Relaxed structures: Ibam Na3AgO2(001) on Pnma CaTiO3(010)

1 cell of Na3AgO2(001) on 2 of CaTiO3(010), with [100] along [100]; the film is strained by +0.9% and −0.5% in the plane and +0.0% along its normal. The learned potential PET-MAD placed the film on the substrate, for up to three pairs of terminations. DFT then relaxed up to 6 Å on each side of the interface, with the rest of the substrate held and the rest of the film rigid, and the same atoms of each slab alone.

The interface (16 Ag, 20 Ca, 48 Na, 92 O and 20 Ti atoms), relaxed in r2SCAN+rVV10:
196
Lattice="0 5.4441 0 -10.725 0 0 0 0 56" pbc="T T F"
O -7.698 2.587 7.557
O -2.336 2.587 7.557
O -5.704 5.307 7.557
O -0.342 5.307 7.557
Ca -7.951 0.259 7.766
Ca -2.589 0.259 7.766
Ca -5.448 2.984 7.767
Ca -0.086 2.984 7.767
O -9.629 1.595 9.173
O -4.266 1.595 9.173
O -9.137 4.319 9.173
O -3.775 4.319 9.173
Ti -10.722 0.055 9.409
Ti -5.36 0.055 9.409
Ti -8.043 2.776 9.408
Ti -2.681 2.776 9.408
O -6.95 1.091 9.722
O -1.587 1.091 9.722
O -6.455 3.814 9.72
O -1.092 3.814 9.72
O -10.329 0.098 11.368
O -4.966 0.098 11.368
Ca -5.388 2.506 11.394
Ca -0.026 2.506 11.394
O -8.439 2.821 11.369
O -3.077 2.821 11.369
Ca -8.017 5.226 11.394
Ca -2.654 5.226 11.394
O -6.922 1.143 12.951
O -1.559 1.143 12.951
O -6.485 3.865 12.951
O -1.122 3.865 12.951
Ti -5.363 0 13.255
Ti 0 0 13.255
Ti -8.044 2.722 13.255
Ti -2.681 2.722 13.255
O -9.603 1.579 13.559
O -4.24 1.579 13.559
O -9.166 4.302 13.559
O -3.803 4.302 13.559
Ca -8.088 0.225 15.16
Ca -2.725 0.225 15.16
O -7.636 2.623 15.16
O -2.273 2.623 15.16
Ca -10.681 2.947 15.16
Ca -5.319 2.947 15.16
O -5.771 5.345 15.16
O -0.408 5.345 15.16
O -9.603 1.579 16.761
O -4.24 1.579 16.761
O -9.166 4.302 16.761
O -3.803 4.302 16.761
Ti -5.363 0 17.065
Ti 0 0 17.065
Ti -8.044 2.722 17.065
Ti -2.681 2.722 17.065
O -6.922 1.143 17.369
O -1.559 1.143 17.369
O -6.485 3.865 17.369
O -1.122 3.865 17.369
O -10.317 0.099 18.97
O -4.954 0.099 18.97
Ca -5.406 2.497 18.97
Ca -0.044 2.497 18.97
O -8.452 2.821 18.97
O -3.089 2.821 18.97
Ca -8 5.219 18.97
Ca -2.637 5.219 18.97
O -6.929 1.136 20.58
O -1.552 1.157 20.577
O -6.488 3.878 20.561
O -1.108 3.861 20.553
Ti -0.003 5.409 20.831
Ti -8.053 2.701 20.86
Ti -2.705 2.714 20.885
Ti -5.36 5.414 20.881
O -3.779 4.332 21.138
O -9.589 1.571 21.185
O -4.254 1.603 21.171
O -9.171 4.296 21.168
Ca -8.045 0.193 22.742
O -0.446 5.33 22.729
Ca -2.803 0.254 22.792
O -7.595 2.656 22.76
O -2.361 2.67 22.789
Ca -0.014 2.88 22.769
O -5.673 5.325 22.796
Ca -5.273 2.918 22.865
O -9.481 1.399 24.335
O -9.241 4.134 24.321
Ti -0.103 0.02 24.535
O -4.154 1.525 24.477
O -3.815 4.282 24.487
Ti -7.994 2.773 24.611
O -6.942 1.079 24.777
O -1.467 1.184 24.808
Ti -2.733 2.809 24.759
O -1.096 3.855 24.841
Ti -5.455 5.443 24.786
O -6.482 3.847 24.92
Na -3.023 0.345 26.042
Na -10.497 2.399 25.978
Na -8.348 5.262 25.995
O -5.13 0.109 26.823
O -2.728 2.689 26.833
O -8.318 2.933 26.776
O -10.441 0.219 26.947
Ag -6.523 1.766 27.003
Ag -1.238 4.216 27.186
Na -3.91 4.172 28.244
Na -6.592 4.31 28.209
Na -9.167 1.465 28.379
Na -4.071 1.544 28.354
Na -1.258 1.46 28.353
Na -9.414 4.155 28.415
O -2.757 0.269 29.787
Ag -6.632 1.512 29.805
O -10.556 2.692 29.837
O -5.185 3.02 29.802
O -8.065 5.424 29.797
Ag -1.303 4.199 29.881
Na -9.218 1.488 31.265
Na -4.066 1.488 31.264
Na -1.28 1.489 31.265
Na -9.428 4.209 31.266
Na -6.642 4.211 31.265
Na -3.856 4.211 31.265
O -10.55 0.263 32.723
Ag -6.642 1.488 32.723
O -2.736 2.714 32.723
O -8.093 2.981 32.722
Ag -1.279 4.21 32.723
O -5.191 5.439 32.723
Na -9.219 1.489 34.181
Na -4.065 1.487 34.181
Na -1.279 1.488 34.181
Na -9.428 4.21 34.18
Na -6.642 4.211 34.181
Na -3.856 4.21 34.18
O -2.73 0.259 35.638
Ag -6.642 1.488 35.639
O -10.553 2.717 35.639
O -5.187 2.985 35.638
Ag -1.279 4.21 35.639
O -8.098 5.436 35.638
Na -9.218 1.488 37.096
Na -4.066 1.488 37.096
Na -1.28 1.489 37.096
Na -9.428 4.209 37.097
Na -6.642 4.211 37.096
Na -3.856 4.211 37.096
O -10.55 0.263 38.554
Ag -6.642 1.488 38.554
O -2.736 2.714 38.554
O -8.093 2.981 38.554
Ag -1.279 4.21 38.554
O -5.191 5.439 38.555
Na -9.219 1.489 40.012
Na -4.065 1.487 40.013
Na -1.279 1.488 40.012
Na -9.428 4.21 40.011
Na -6.642 4.211 40.012
Na -3.856 4.21 40.012
O -2.73 0.259 41.469
Ag -6.642 1.488 41.47
O -10.553 2.717 41.47
O -5.187 2.985 41.47
Ag -1.279 4.21 41.47
O -8.098 5.436 41.47
Na -9.218 1.488 42.927
Na -4.066 1.488 42.927
Na -1.28 1.489 42.928
Na -9.428 4.209 42.928
Na -6.642 4.211 42.928
Na -3.856 4.211 42.928
O -10.54 0.253 44.385
Ag -6.642 1.487 44.364
O -2.747 2.72 44.387
O -8.078 2.996 44.367
Ag -1.279 4.208 44.399
O -5.206 5.422 44.367
Na -6.639 4.206 45.744
Na -4.074 1.425 45.752
Na -9.206 1.546 45.751
Na -1.275 1.487 45.853
Na -9.432 4.222 45.939
Na -3.849 4.192 45.941
O -2.681 0.254 47.188
O -10.596 2.718 47.192
O -8.073 0.032 47.271
Ag -6.642 1.483 47.326
O -5.213 2.936 47.275
Ag -1.278 4.208 47.362
Na -9.89 0.976 48.349
Na -3.401 1.984 48.353
Na -6.648 4.204 48.484

The strained slab of Ibam Na3AgO2(001) alone (16 Ag, 48 Na and 32 O atoms), relaxed in r2SCAN+rVV10:
96
Lattice="0 5.4441 0 -10.725 0 0 0 0 35.84" pbc="T T F"
Na -1.284 1.48 6.528
Na -4.552 3.682 6.668
Na -8.736 4.726 6.666
Ag -6.642 1.484 7.62
Ag -1.28 4.204 7.649
O -10.573 0.202 7.702
O -2.713 2.763 7.703
O -8.039 2.972 7.788
O -5.244 5.44 7.788
Na -9.205 1.469 9.056
Na -4.08 1.498 9.059
Na -6.642 4.207 9.145
Na -9.447 4.143 9.242
Na -3.836 4.269 9.241
Na -1.279 1.483 9.263
O -2.715 0.274 10.631
Ag -6.643 1.485 10.603
O -10.57 2.695 10.63
O -5.171 2.975 10.611
Ag -1.28 4.207 10.64
O -8.115 5.438 10.61
Na -9.22 1.485 12.084
Na -4.067 1.484 12.084
Na -1.281 1.486 12.084
Na -9.429 4.206 12.085
Na -6.643 4.208 12.084
Na -3.857 4.208 12.084
O -10.551 0.26 13.542
Ag -6.643 1.485 13.542
O -2.737 2.711 13.542
O -8.094 2.978 13.542
Ag -1.28 4.207 13.542
O -5.192 5.436 13.542
Na -9.22 1.486 15
Na -4.066 1.484 15
Na -1.28 1.486 15
Na -9.429 4.207 14.999
Na -6.643 4.208 15
Na -3.857 4.207 14.999
O -2.732 0.256 16.457
Ag -6.643 1.485 16.457
O -10.554 2.714 16.458
O -5.188 2.982 16.457
Ag -1.28 4.207 16.458
O -8.099 5.433 16.457
Na -9.22 1.485 17.915
Na -4.067 1.484 17.915
Na -1.281 1.486 17.915
Na -9.429 4.206 17.916
Na -6.643 4.208 17.915
Na -3.857 4.208 17.915
O -10.551 0.26 19.373
Ag -6.643 1.485 19.373
O -2.737 2.711 19.373
O -8.094 2.978 19.373
Ag -1.28 4.207 19.373
O -5.192 5.436 19.373
Na -9.22 1.486 20.831
Na -4.066 1.484 20.831
Na -1.28 1.486 20.831
Na -9.429 4.207 20.83
Na -6.643 4.208 20.831
Na -3.857 4.207 20.831
O -2.732 0.256 22.288
Ag -6.643 1.485 22.289
O -10.554 2.714 22.289
O -5.188 2.982 22.289
Ag -1.28 4.207 22.289
O -8.099 5.433 22.289
Na -9.22 1.485 23.746
Na -4.067 1.484 23.746
Na -1.281 1.486 23.747
Na -9.429 4.206 23.747
Na -6.643 4.208 23.747
Na -3.857 4.208 23.747
O -10.541 0.25 25.204
Ag -6.643 1.484 25.183
O -2.748 2.717 25.206
O -8.079 2.993 25.186
Ag -1.28 4.205 25.218
O -5.207 5.419 25.186
Na -4.075 1.422 26.571
Na -9.207 1.543 26.57
Na -6.64 4.203 26.563
Na -1.276 1.484 26.672
Na -9.433 4.219 26.758
Na -3.85 4.189 26.76
O -2.682 0.251 28.007
O -10.597 2.715 28.011
O -8.075 0.029 28.09
Ag -6.643 1.48 28.145
O -5.215 2.933 28.094
Ag -1.279 4.205 28.181
Na -9.891 0.973 29.169
Na -3.402 1.981 29.172
Na -6.649 4.201 29.303

The interface (16 Ag, 20 Ca, 48 Na, 92 O and 20 Ti atoms), relaxed in r2SCAN+rVV10:
196
Lattice="0 5.4441 0 -10.725 0 0 0 0 56" pbc="T T F"
O -6.876 1.16 7.23
O -1.513 1.16 7.23
O -6.528 3.883 7.227
O -1.165 3.883 7.227
Ti -5.463 0.09 7.586
Ti -0.1 0.09 7.586
Ti -7.942 2.813 7.586
Ti -2.58 2.813 7.586
O -9.52 1.425 7.751
O -4.157 1.425 7.751
O -9.246 4.148 7.753
O -3.883 4.148 7.753
Ca -8.133 0.178 9.255
Ca -2.771 0.178 9.255
Ca -10.633 2.899 9.255
Ca -5.271 2.899 9.255
O -7.61 2.633 9.392
O -2.247 2.633 9.392
O -5.794 5.353 9.391
O -0.431 5.353 9.391
O -9.594 1.59 10.967
O -4.232 1.59 10.967
O -9.172 4.312 10.968
O -3.81 4.312 10.968
Ti -8.056 2.653 11.307
Ti -2.694 2.653 11.307
Ti -10.712 5.375 11.308
Ti -5.349 5.375 11.308
O -6.912 1.172 11.61
O -1.549 1.172 11.61
O -6.492 3.894 11.611
O -1.13 3.894 11.611
O -10.317 0.099 13.177
O -4.954 0.099 13.177
Ca -5.406 2.497 13.177
Ca -0.044 2.497 13.177
O -8.452 2.821 13.177
O -3.089 2.821 13.177
Ca -8 5.219 13.177
Ca -2.637 5.219 13.177
O -6.922 1.143 14.778
O -1.559 1.143 14.778
O -6.485 3.865 14.778
O -1.122 3.865 14.778
Ti -5.363 0 15.082
Ti 0 0 15.082
Ti -8.044 2.722 15.082
Ti -2.681 2.722 15.082
O -9.603 1.579 15.386
O -4.24 1.579 15.386
O -9.166 4.302 15.386
O -3.803 4.302 15.386
Ca -8.088 0.225 16.987
Ca -2.725 0.225 16.987
O -7.636 2.623 16.987
O -2.273 2.623 16.987
Ca -10.681 2.947 16.987
Ca -5.319 2.947 16.987
O -5.771 5.345 16.987
O -0.408 5.345 16.987
O -9.603 1.579 18.588
O -4.24 1.579 18.588
O -9.166 4.302 18.588
O -3.803 4.302 18.588
Ti -5.363 0 18.892
Ti 0 0 18.892
Ti -8.044 2.722 18.892
Ti -2.681 2.722 18.892
O -6.922 1.143 19.196
O -1.559 1.143 19.196
O -6.485 3.865 19.196
O -1.122 3.865 19.196
Ca -0.019 2.509 20.743
Ca -2.687 5.228 20.747
O -10.293 0.105 20.781
O -4.984 0.089 20.79
Ca -5.402 2.471 20.755
O -8.443 2.828 20.793
O -3.095 2.82 20.789
Ca -7.984 5.23 20.769
O -1.572 1.091 22.353
O -6.435 3.799 22.382
O -1.091 3.825 22.393
O -6.941 1.117 22.457
Ti 0.001 0.076 22.685
Ti -8.028 2.823 22.738
Ti -2.659 2.761 22.702
Ti -5.427 0.009 22.783
O -4.221 1.516 23.006
O -9.632 1.627 22.997
O -3.8 4.247 23.042
O -9.112 4.369 22.988
Ca -2.664 0.259 24.397
Ca -5.347 2.842 24.439
Ca -10.723 3.055 24.402
Ca -8.119 0.437 24.556
O -2.235 2.525 24.552
O -7.69 2.676 24.605
O -5.814 5.271 24.605
O -0.373 5.31 24.552
Na -6.89 4.059 26.192
Na -0.534 0.687 26.492
Na -2.365 3.333 26.496
O -8.223 0.095 27.117
Ag -4.101 1.293 27.144
O -5.398 2.858 27.122
O -2.567 5.386 27.199
Ag -9.594 4.037 27.255
O -0.363 2.666 27.367
Na -6.738 1.381 28.315
Na -4.197 4.182 28.597
Na -9.488 1.419 28.657
Na -1.678 1.463 28.817
Na -6.979 4.113 28.786
Na -1.356 4.2 28.816
Ag -4.252 1.476 30.113
O -8.099 2.656 30.12
O -5.672 5.401 30.089
O -0.27 0.24 30.178
O -2.783 2.976 30.156
Ag -9.546 4.167 30.165
Na -9.572 1.467 31.605
Na -6.785 1.466 31.604
Na -1.633 1.466 31.604
Na -6.995 4.187 31.605
Na -4.209 4.189 31.605
Na -1.423 4.189 31.605
O -8.117 0.241 33.062
Ag -4.209 1.466 33.063
O -0.303 2.692 33.062
O -5.66 2.959 33.062
Ag -9.571 4.188 33.063
O -2.758 5.417 33.063
Na -9.571 1.466 34.52
Na -6.786 1.467 34.52
Na -1.632 1.465 34.521
Na -6.995 4.188 34.52
Na -4.209 4.189 34.52
Na -1.423 4.188 34.52
O -0.297 0.236 35.978
Ag -4.209 1.466 35.978
O -8.12 2.695 35.979
O -2.754 2.963 35.978
Ag -9.571 4.188 35.978
O -5.665 5.414 35.978
Na -9.572 1.467 37.436
Na -6.785 1.466 37.436
Na -1.633 1.466 37.435
Na -6.995 4.187 37.437
Na -4.209 4.189 37.436
Na -1.423 4.189 37.436
O -8.117 0.241 38.894
Ag -4.209 1.466 38.894
O -0.303 2.692 38.894
O -5.66 2.959 38.894
Ag -9.571 4.188 38.894
O -2.758 5.417 38.894
Na -9.571 1.466 40.352
Na -6.786 1.467 40.352
Na -1.632 1.465 40.352
Na -6.995 4.188 40.351
Na -4.209 4.189 40.352
Na -1.423 4.188 40.351
O -0.297 0.236 41.809
Ag -4.209 1.466 41.809
O -8.12 2.695 41.81
O -2.754 2.963 41.809
Ag -9.571 4.188 41.81
O -5.665 5.414 41.809
Na -9.572 1.467 43.267
Na -6.785 1.466 43.267
Na -1.633 1.466 43.267
Na -6.995 4.187 43.268
Na -4.209 4.189 43.267
Na -1.423 4.189 43.267
O -8.107 0.231 44.725
Ag -4.209 1.465 44.704
O -0.314 2.698 44.726
O -5.645 2.974 44.706
Ag -9.571 4.186 44.739
O -2.773 5.4 44.707
Na -1.641 1.403 46.092
Na -6.773 1.524 46.09
Na -4.206 4.184 46.084
Na -9.567 1.465 46.193
Na -6.999 4.2 46.279
Na -1.416 4.17 46.281
O -0.248 0.232 47.528
O -8.163 2.696 47.532
O -5.641 0.01 47.611
O -2.78 2.913 47.614
Ag -4.209 1.461 47.665
Ag -9.57 4.186 47.702
Na -7.457 0.954 48.689
Na -0.968 1.962 48.693
Na -4.215 4.182 48.824
